Relaxed surfaces of CsMgSiTe3 (C2/m)

Miller indices refer to the conventional cell with roughly a = 7.3 Å, b = 12.6 Å, c = 9.8 Å, beta = 104.3°. A slab's termination, or an adsorbate's site, needn't be the most stable one. Unless it was free, the lattice is the bulk crystal's, which may come from another functional.

A (001) slab (4 Cs, 4 Mg, 4 Si and 12 Te atoms), relaxed in r2SCAN+rVV10:
24
Lattice="7.2113 0 0 3.6057 6.2943 0 0 0 35.3392" pbc="T T F"
Cs 6.041 2.139 8.52
Te 3.521 2.082 11.097
Te 3.607 6.235 11.111
Te 7.18 4.196 11.169
Si 4.784 0.008 11.778
Mg 8.371 2.088 12.93
Mg 4.783 4.153 12.934
Si 8.37 6.289 14.084
Te 6.001 2.087 14.73
Te 9.605 4.192 14.721
Te 5.939 6.287 14.75
Cs 3.559 2.119 17.668
Cs 7.171 4.175 17.671
Te 4.791 0.007 20.589
Te 8.338 2.103 20.618
Te 4.73 4.207 20.609
Si 2.361 0.005 21.255
Mg 5.948 2.141 22.405
Mg 9.571 4.206 22.409
Si 5.947 6.286 23.561
Te 7.124 0.06 24.229
Te 3.551 2.098 24.171
Te 7.21 4.212 24.243
Cs 4.69 4.155 26.819

A (010) slab (4 Cs, 4 Mg, 4 Si and 12 Te atoms), relaxed in r2SCAN+rVV10:
24
Lattice="7.2113 0 0 2.4325 9.4796 0 0 0 26.9104" pbc="T T F"
Cs 4.822 4.74 7.778
Te 2.154 1.789 8.135
Te 7.489 7.691 8.135
Mg 0 0 8.846
Si 3.465 1.15 10.165
Si 6.179 8.329 10.165
Te 5.849 1.996 10.288
Te 3.795 7.484 10.288
Te 2.297 1.745 12.334
Te 7.346 7.734 12.334
Cs 4.822 4.74 12.541
Mg 0 0 12.574
Mg 3.606 0 14.337
Cs 1.216 4.74 14.369
Te 5.903 1.745 14.576
Te 3.741 7.734 14.576
Te 2.243 1.996 16.623
Te 7.401 7.484 16.623
Si 7.071 1.15 16.746
Si 2.573 8.329 16.746
Mg 3.606 0 18.064
Te 5.76 1.789 18.776
Te 3.884 7.691 18.776
Cs 1.216 4.74 19.132

A (11-1) slab (4 Cs, 4 Mg, 4 Si and 12 Te atoms), relaxed in r2SCAN+rVV10 with the first 10 atoms held:
24
Lattice="7.2539 0 0 -2.3754 10.3469 0 0 0 27.4548" pbc="T T F"
Te 6.096 0.854 11.561
Te 4.879 4.996 12.069
Mg 0.039 3.34 12.763
Cs -1.147 8.513 12.764
Te 2.455 1.694 13.532
Te 1.3 5.83 13.923
Mg 3.715 4.184 14.692
Cs 2.526 9.357 14.691
Te 6.129 2.527 15.386
Te 4.912 6.669 15.893
Te 5.06 3.262 8.161
Cs -1.171 6.812 8.767
Mg 0.124 2.079 9.41
Te 2.319 0.113 9.592
Te 1.436 4.415 10.132
Si 3.802 3.561 10.31
Si 3.615 1.47 11.282
Si 0.139 6.053 16.173
Si -0.047 3.962 17.145
Te 2.318 3.108 17.323
Te 1.435 7.41 17.863
Mg 3.63 5.444 18.045
Cs 4.926 0.712 18.688
Te 5.948 4.261 19.293

A (001) slab (6 Cs, 6 Mg, 6 Si and 18 Te atoms), relaxed in r2SCAN+rVV10 with the first 14 atoms held:
36
Lattice="7.2113 0 0 3.6057 6.2943 0 0 0 44.8188" pbc="T T F"
Cs 3.563 2.116 17.67
Cs 7.168 4.178 17.67
Te 4.791 0 20.593
Te 8.333 2.095 20.614
Te 4.727 4.199 20.614
Si 2.358 0 21.256
Mg 5.952 2.118 22.409
Mg 9.558 4.176 22.409
Si 2.335 0 23.563
Te 7.114 0 24.226
Te 3.571 2.095 24.205
Te 7.177 4.199 24.205
Cs 8.341 2.116 27.149
Cs 4.736 4.178 27.149
Cs 6.041 2.139 8.52
Te 3.521 2.082 11.097
Te 3.607 6.235 11.111
Te 7.18 4.196 11.169
Si 4.784 0.008 11.778
Mg 8.371 2.088 12.93
Mg 4.783 4.153 12.934
Si 8.37 6.289 14.084
Te 6.001 2.087 14.73
Te 9.605 4.192 14.721
Te 5.939 6.287 14.75
Te 2.359 0.007 30.069
Te 5.905 2.103 30.098
Te 9.509 4.207 30.089
Si 7.14 0.005 30.735
Mg 3.516 2.141 31.885
Mg 7.139 4.206 31.888
Si 10.726 6.286 33.04
Te 4.692 0.06 33.708
Te 8.33 2.098 33.65
Te 4.777 4.212 33.722
Cs 9.469 4.155 36.298

A (010) slab (6 Cs, 6 Mg, 6 Si and 18 Te atoms), relaxed in r2SCAN+rVV10 with the first 12 atoms held:
36
Lattice="7.2113 0 0 2.4325 9.4796 0 0 0 33.2047" pbc="T T F"
Mg 3.606 0 14.484
Te 5.987 1.796 14.507
Cs 1.216 4.74 14.486
Te 3.657 7.684 14.507
Si 7.223 1.154 16.602
Te 2.444 1.816 16.602
Te 7.2 7.663 16.602
Si 2.421 8.326 16.602
Mg 3.606 0 18.72
Te 5.987 1.796 18.698
Cs 1.216 4.74 18.719
Te 3.657 7.684 18.698
Cs 4.822 4.74 7.79
Te 2.164 1.8 8.163
Te 7.48 7.68 8.163
Mg 0 0 8.823
Si 3.468 1.151 10.196
Si 6.175 8.329 10.196
Te 5.864 1.981 10.284
Te 3.78 7.498 10.284
Te 2.323 1.738 12.375
Te 7.321 7.742 12.375
Mg 0 0 12.483
Cs 4.822 4.74 12.492
Mg 0 0 20.722
Cs 4.822 4.74 20.713
Te 2.323 1.738 20.829
Te 7.321 7.742 20.829
Te 5.864 1.981 22.921
Te 3.78 7.498 22.921
Si 3.468 1.151 23.008
Si 6.175 8.329 23.008
Mg 0 0 24.382
Te 2.164 1.8 25.041
Te 7.48 7.68 25.041
Cs 4.822 4.74 25.415
